Relaxed structures from a DFT study of N on As's site next to a vacancy of Ga in GaAs (F-43m)

They can include metastable forms, forms that only their symmetry keeps from distorting, and reference structures, such as a clean host or a free molecule. Many lattices were held, and may come from another functional. Learned potentials proposed many of the starting structures, and made any amorphous part.

A supercell with the defect (107 As, 107 Ga and 1 N atoms, charge -1, net moment 2 μB), relaxed in HSE06:
215
Lattice="0 0 -17.0037 17.0042 0 0 0 -17.0043 0" pbc="T T T"
Ga 11.345 -17 -16.995
Ga 11.343 -11.343 -16.999
Ga 17 -11.345 -16.996
As 1.427 -4.141 -15.703
As 4.14 -1.427 -15.703
As 1.282 -15.623 -15.648
As 7.072 -15.594 -15.593
As 12.738 -15.561 -15.579
As 4.22 -12.784 -15.598
As 9.904 -12.748 -15.587
As 15.561 -12.738 -15.578
As 1.414 -9.915 -15.59
As 7.068 -9.923 -15.596
As 12.747 -9.904 -15.587
As 4.242 -7.068 -15.602
As 9.922 -7.069 -15.596
As 15.594 -7.072 -15.593
As 7.068 -4.242 -15.602
As 12.784 -4.22 -15.598
As 9.915 -1.414 -15.589
As 15.62 -1.285 -15.645
Ga 2.77 -17.001 -14.249
Ga 14.173 -16.976 -14.185
Ga 5.652 -14.178 -14.177
Ga 11.321 -14.161 -14.163
Ga 16.978 -14.174 -14.187
Ga 2.823 -11.346 -14.181
Ga 8.489 -11.332 -14.171
Ga 14.161 -11.321 -14.163
Ga 0.001 -8.491 -14.173
Ga 5.653 -8.494 -14.182
Ga 11.332 -8.489 -14.171
Ga 8.494 -5.653 -14.182
Ga 14.178 -5.653 -14.177
Ga 2.815 -5.593 -14.247
Ga 5.593 -2.815 -14.247
Ga 11.346 -2.823 -14.181
Ga 17.002 -2.771 -14.248
Ga 8.49 -0.001 -14.173
As 4.215 -15.601 -12.791
As 1.405 -12.759 -12.761
As 7.071 -12.757 -12.755
As 4.242 -9.923 -12.765
As 9.915 -9.915 -12.754
As 7.082 -7.082 -12.766
As 12.757 -7.071 -12.755
As 1.424 -7.045 -12.793
As 4.237 -4.237 -12.777
As 9.922 -4.242 -12.765
As 15.6 -4.215 -12.79
As 1.407 -1.407 -12.771
As 7.044 -1.424 -12.793
As 12.759 -1.405 -12.76
As 9.905 -15.586 -12.747
As 15.569 -15.568 -12.738
As 12.744 -12.744 -12.744
As 15.586 -9.905 -12.747
Ga 2.825 -8.489 -11.359
Ga 5.66 -5.66 -11.358
Ga 0.004 -5.646 -11.359
Ga 2.824 -2.824 -11.351
Ga 8.489 -2.825 -11.359
Ga 5.645 -0.004 -11.359
Ga 11.337 -16.997 -11.333
Ga 16.998 -16.998 -11.345
Ga 2.822 -14.183 -11.349
Ga 8.489 -14.173 -11.328
Ga 14.161 -14.161 -11.317
Ga 5.656 -11.339 -11.336
Ga 11.331 -11.331 -11.327
Ga 16.997 -11.337 -11.334
Ga 8.498 -8.498 -11.339
Ga 14.172 -8.489 -11.328
Ga 11.339 -5.656 -11.336
Ga 14.183 -2.822 -11.348
As 1.413 -15.591 -9.916
As 7.068 -15.599 -9.921
As 12.749 -15.588 -9.901
As 4.241 -12.768 -9.922
As 9.916 -12.757 -9.911
As 15.588 -12.749 -9.901
As 1.42 -9.921 -9.919
As 7.084 -9.924 -9.922
As 12.757 -9.916 -9.911
As 4.251 -7.087 -9.935
As 9.923 -7.084 -9.922
As 15.599 -7.068 -9.921
As 7.087 -4.251 -9.936
As 1.417 -4.245 -9.924
As 12.768 -4.241 -9.922
As 4.244 -1.417 -9.924
As 9.921 -1.42 -9.919
As 15.591 -1.413 -9.916
Ga 0.001 -14.179 -8.486
Ga 5.652 -14.184 -8.492
Ga 11.333 -14.173 -8.482
Ga 2.824 -11.364 -8.485
Ga 8.498 -11.341 -8.496
Ga 14.172 -11.333 -8.482
Ga 0.003 -8.502 -8.495
Ga 5.664 -8.509 -8.507
Ga 11.341 -8.499 -8.496
Ga 2.836 -5.672 -8.513
Ga 8.509 -5.665 -8.507
Ga 14.184 -5.653 -8.492
Ga 0.01 -2.825 -8.493
Ga 5.672 -2.836 -8.513
Ga 11.364 -2.824 -8.485
Ga 2.825 -0.01 -8.493
Ga 8.501 -0.003 -8.495
Ga 14.179 -0.001 -8.486
As 4.24 -15.603 -7.066
As 9.928 -15.6 -7.062
As 15.595 -15.596 -7.065
As 7.083 -12.769 -7.081
As 12.761 -12.761 -7.065
As 4.251 -9.937 -7.087
As 9.925 -9.925 -7.081
As 15.6 -9.928 -7.062
As 1.422 -7.082 -7.082
As 7.095 -7.095 -7.094
As 12.768 -7.083 -7.081
As 4.264 -4.265 -7.105
As 9.937 -4.251 -7.087
As 15.603 -4.24 -7.066
As 1.423 -1.424 -7.065
As 7.082 -1.422 -7.082
As 1.424 -12.797 -7.041
As 12.797 -1.424 -7.041
Ga 8.497 -14.184 -5.652
Ga 5.661 -11.36 -5.659
Ga 11.34 -11.341 -5.654
Ga 2.835 -8.515 -5.672
Ga 8.509 -8.509 -5.664
Ga 14.184 -8.497 -5.652
Ga 5.678 -5.678 -5.677
Ga 11.36 -5.661 -5.659
Ga 2.86 -2.86 -5.665
Ga 8.514 -2.836 -5.672
Ga 2.812 -14.252 -5.585
Ga 14.181 -14.181 -5.639
Ga 0.002 -11.37 -5.635
Ga 0.022 -5.649 -5.647
Ga 14.252 -2.812 -5.585
Ga 0.004 -0.004 -5.629
Ga 5.649 -0.022 -5.647
Ga 11.369 -0.002 -5.636
As 7.089 -9.938 -4.251
As 4.265 -7.106 -4.265
As 9.938 -7.089 -4.251
As 7.106 -4.265 -4.265
As 7.07 -15.603 -4.241
As 12.803 -15.608 -4.2
As 4.237 -12.778 -4.236
As 9.926 -12.769 -4.24
As 15.608 -12.803 -4.2
As 1.417 -9.924 -4.246
As 12.769 -9.926 -4.24
As 15.603 -7.07 -4.241
As 1.433 -4.235 -4.234
As 12.778 -4.238 -4.236
As 4.235 -1.433 -4.233
As 9.923 -1.417 -4.246
As 1.424 -15.702 -4.129
As 15.702 -1.424 -4.129
Ga 2.86 -5.667 -2.859
Ga 5.668 -2.86 -2.859
Ga 5.593 -14.25 -2.815
Ga 11.356 -14.183 -2.823
Ga 2.823 -11.351 -2.825
Ga 8.492 -11.363 -2.825
Ga 14.183 -11.356 -2.823
Ga 0.009 -8.496 -2.824
Ga 5.673 -8.515 -2.836
Ga 11.363 -8.492 -2.825
Ga 8.515 -5.673 -2.836
Ga 14.249 -5.594 -2.815
Ga 11.35 -2.824 -2.826
Ga 8.496 -0.01 -2.824
Ga 14.273 -16.984 -2.735
Ga 16.984 -14.274 -2.735
Ga 0.336 -2.65 -2.649
Ga 2.649 -0.336 -2.649
N 1.687 -1.688 -1.68
As 4.139 -15.702 -1.427
As 9.919 -15.591 -1.414
As 1.405 -12.767 -1.411
As 7.046 -12.795 -1.425
As 12.769 -12.769 -1.401
As 4.246 -9.924 -1.417
As 9.923 -9.924 -1.419
As 15.591 -9.919 -1.414
As 1.423 -7.066 -1.423
As 7.083 -7.083 -1.422
As 12.795 -7.046 -1.425
As 4.238 -4.238 -1.435
As 9.923 -4.246 -1.417
As 15.702 -4.14 -1.427
As 7.066 -1.423 -1.423
As 12.767 -1.405 -1.412
As 15.727 -15.727 -1.184
Ga 2.656 -2.656 -0.335
Ga 2.778 -14.231 -0.003
Ga 8.493 -14.177 -0.001
Ga 14.214 -14.214 -0.015
Ga 5.649 -11.359 -0.007
Ga 2.826 -8.494 -0.009
Ga 8.502 -8.502 -0.006
Ga 14.177 -8.493 -0.001
Ga 5.651 -5.651 -0.022
Ga 0 -5.638 -0.001
Ga 11.359 -5.649 -0.007
Ga 8.494 -2.826 -0.009
Ga 14.23 -2.779 -0.005
Ga 5.637 0 -0.001

A supercell with the defect (107 As, 107 Ga and 1 N atoms, charge -1), relaxed in HSE06:
215
Lattice="0 0 -17.0037 17.0042 0 0 0 -17.0043 0" pbc="T T T"
Ga 11.347 -17.002 -16.997
Ga 17.002 -11.347 -16.997
As 1.431 -4.145 -15.704
As 4.144 -1.432 -15.705
As 1.374 -15.556 -15.57
As 7.074 -15.593 -15.595
As 12.741 -15.552 -15.594
As 4.226 -12.777 -15.597
As 9.905 -12.747 -15.59
As 15.553 -12.741 -15.594
As 1.413 -9.913 -15.592
As 7.07 -9.92 -15.596
As 12.747 -9.905 -15.59
As 4.242 -7.069 -15.603
As 9.919 -7.07 -15.596
As 15.593 -7.075 -15.595
As 7.069 -4.242 -15.603
As 12.777 -4.226 -15.597
As 9.913 -1.413 -15.592
As 15.554 -1.377 -15.565
Ga 14.147 -16.954 -14.17
Ga 5.657 -14.178 -14.179
Ga 11.324 -14.161 -14.169
Ga 16.956 -14.149 -14.173
Ga 2.822 -11.341 -14.184
Ga 8.491 -11.332 -14.173
Ga 14.161 -11.324 -14.169
Ga 0 -8.491 -14.174
Ga 5.654 -8.493 -14.183
Ga 11.331 -8.491 -14.173
Ga 8.492 -5.654 -14.183
Ga 14.177 -5.658 -14.179
Ga 2.818 -5.597 -14.246
Ga 0.016 -2.807 -14.216
Ga 5.596 -2.817 -14.246
Ga 11.341 -2.822 -14.184
Ga 2.805 -0.015 -14.219
Ga 8.491 -0.001 -14.174
As 4.23 -15.596 -12.776
As 9.907 -15.586 -12.75
As 1.409 -12.752 -12.755
As 7.073 -12.755 -12.756
As 4.243 -9.922 -12.765
As 9.915 -9.915 -12.754
As 15.585 -9.907 -12.75
As 7.082 -7.082 -12.765
As 12.755 -7.073 -12.756
As 1.424 -7.046 -12.793
As 4.238 -4.238 -12.776
As 9.921 -4.243 -12.765
As 15.596 -4.231 -12.775
As 1.414 -1.413 -12.758
As 7.045 -1.424 -12.793
As 12.751 -1.41 -12.754
As 15.567 -15.567 -12.733
As 12.744 -12.744 -12.746
Ga 2.825 -8.489 -11.359
Ga 5.66 -5.66 -11.356
Ga 8.489 -2.825 -11.358
Ga 11.331 -16.995 -11.329
Ga 16.999 -16.999 -11.342
Ga 2.822 -14.182 -11.344
Ga 8.49 -14.172 -11.33
Ga 14.157 -14.157 -11.313
Ga 5.657 -11.338 -11.337
Ga 11.331 -11.331 -11.329
Ga 16.995 -11.332 -11.33
Ga 8.498 -8.498 -11.34
Ga 14.172 -8.49 -11.33
Ga 0.005 -5.656 -11.349
Ga 11.338 -5.657 -11.337
Ga 2.829 -2.829 -11.341
Ga 14.182 -2.823 -11.344
Ga 5.655 -0.005 -11.349
As 1.413 -15.591 -9.916
As 7.072 -15.596 -9.916
As 12.747 -15.587 -9.9
As 4.242 -12.766 -9.921
As 9.916 -12.755 -9.914
As 15.587 -12.747 -9.901
As 1.42 -9.919 -9.917
As 7.083 -9.923 -9.922
As 12.755 -9.916 -9.914
As 4.251 -7.087 -9.935
As 9.922 -7.083 -9.922
As 15.596 -7.073 -9.916
As 7.087 -4.251 -9.935
As 1.417 -4.248 -9.92
As 12.765 -4.242 -9.921
As 4.248 -1.417 -9.92
As 9.918 -1.42 -9.917
As 15.59 -1.413 -9.916
Ga -0.001 -14.178 -8.485
Ga 5.652 -14.183 -8.49
Ga 11.331 -14.17 -8.483
Ga 2.824 -11.363 -8.484
Ga 8.498 -11.34 -8.496
Ga 14.17 -11.331 -8.483
Ga 0.002 -8.503 -8.49
Ga 5.664 -8.508 -8.507
Ga 11.34 -8.498 -8.496
Ga 2.836 -5.673 -8.51
Ga 8.508 -5.664 -8.507
Ga 14.183 -5.652 -8.49
Ga 0.01 -2.825 -8.491
Ga 5.673 -2.836 -8.51
Ga 11.362 -2.824 -8.484
Ga 2.825 -0.01 -8.491
Ga 8.502 -0.002 -8.49
Ga 14.178 0.001 -8.485
As 4.237 -15.601 -7.065
As 9.928 -15.599 -7.063
As 15.594 -15.594 -7.065
As 7.082 -12.766 -7.082
As 12.758 -12.758 -7.069
As 4.251 -9.935 -7.086
As 9.923 -9.923 -7.083
As 15.598 -9.928 -7.063
As 1.421 -7.08 -7.08
As 7.094 -7.094 -7.093
As 12.766 -7.083 -7.081
As 4.264 -4.263 -7.103
As 9.935 -4.251 -7.086
As 15.6 -4.237 -7.065
As 1.422 -1.422 -7.065
As 7.08 -1.421 -7.08
As 1.423 -12.795 -7.042
As 12.795 -1.423 -7.042
Ga 8.497 -14.182 -5.653
Ga 5.66 -11.358 -5.659
Ga 11.339 -11.339 -5.656
Ga 2.834 -8.513 -5.671
Ga 8.508 -8.508 -5.664
Ga 14.181 -8.497 -5.653
Ga 5.677 -5.677 -5.676
Ga 11.358 -5.66 -5.659
Ga 2.858 -2.858 -5.665
Ga 8.513 -2.834 -5.671
Ga 11.37 -17.002 -5.636
Ga 2.807 -14.251 -5.584
Ga 14.176 -14.176 -5.642
Ga 17.002 -11.37 -5.636
Ga 0.021 -5.646 -5.646
Ga 14.251 -2.807 -5.584
Ga 0.004 -0.003 -5.628
Ga 5.646 -0.021 -5.646
As 7.087 -9.935 -4.251
As 4.262 -7.103 -4.263
As 9.935 -7.087 -4.251
As 7.103 -4.262 -4.263
As 7.071 -15.602 -4.244
As 12.8 -15.607 -4.206
As 4.235 -12.776 -4.239
As 9.924 -12.767 -4.242
As 15.607 -12.8 -4.206
As 1.415 -9.922 -4.248
As 12.767 -9.924 -4.242
As 15.602 -7.071 -4.244
As 1.429 -4.229 -4.232
As 12.776 -4.235 -4.238
As 4.229 -1.43 -4.231
As 9.922 -1.415 -4.248
As 1.413 -15.692 -4.129
As 15.692 -1.413 -4.129
Ga 2.856 -5.663 -2.859
Ga 5.663 -2.857 -2.859
Ga 5.597 -14.245 -2.821
Ga 11.358 -14.18 -2.827
Ga 2.817 -11.35 -2.828
Ga 8.492 -11.361 -2.828
Ga 14.18 -11.358 -2.827
Ga 0.007 -8.497 -2.824
Ga 5.671 -8.513 -2.837
Ga 11.361 -8.492 -2.828
Ga 8.513 -5.671 -2.837
Ga 14.245 -5.597 -2.821
Ga 11.351 -2.817 -2.828
Ga 8.497 -0.007 -2.824
Ga 14.295 -16.936 -2.725
Ga 16.936 -14.294 -2.725
Ga 0.328 -2.637 -2.656
Ga 2.636 -0.328 -2.655
N 1.675 -1.674 -1.676
As 4.144 -15.703 -1.436
As 9.921 -15.59 -1.416
As 1.389 -12.769 -1.428
As 7.047 -12.793 -1.427
As 12.774 -12.774 -1.401
As 4.242 -9.924 -1.42
As 9.925 -9.925 -1.42
As 15.59 -9.921 -1.416
As 1.421 -7.064 -1.424
As 7.082 -7.082 -1.422
As 12.793 -7.047 -1.427
As 4.233 -4.233 -1.433
As 9.924 -4.242 -1.42
As 15.703 -4.144 -1.436
As 7.064 -1.421 -1.424
As 12.769 -1.389 -1.428
As 15.781 -15.78 -1.147
Ga 2.649 -2.65 -0.339
Ga 14.243 -14.243 -0.059
Ga 5.638 -17.002 -0.001
Ga 2.8 -14.203 -0.037
Ga 8.495 -14.177 -0.005
Ga 5.653 -11.353 -0.01
Ga 11.348 -11.348 -0.002
Ga 2.825 -8.493 -0.012
Ga 8.502 -8.502 -0.01
Ga 14.176 -8.495 -0.005
Ga 11.353 -5.653 -0.01
Ga 5.649 -5.649 -0.023
Ga 17.001 -5.638 -0.001
Ga 8.493 -2.825 -0.012
Ga 14.203 -2.8 -0.038
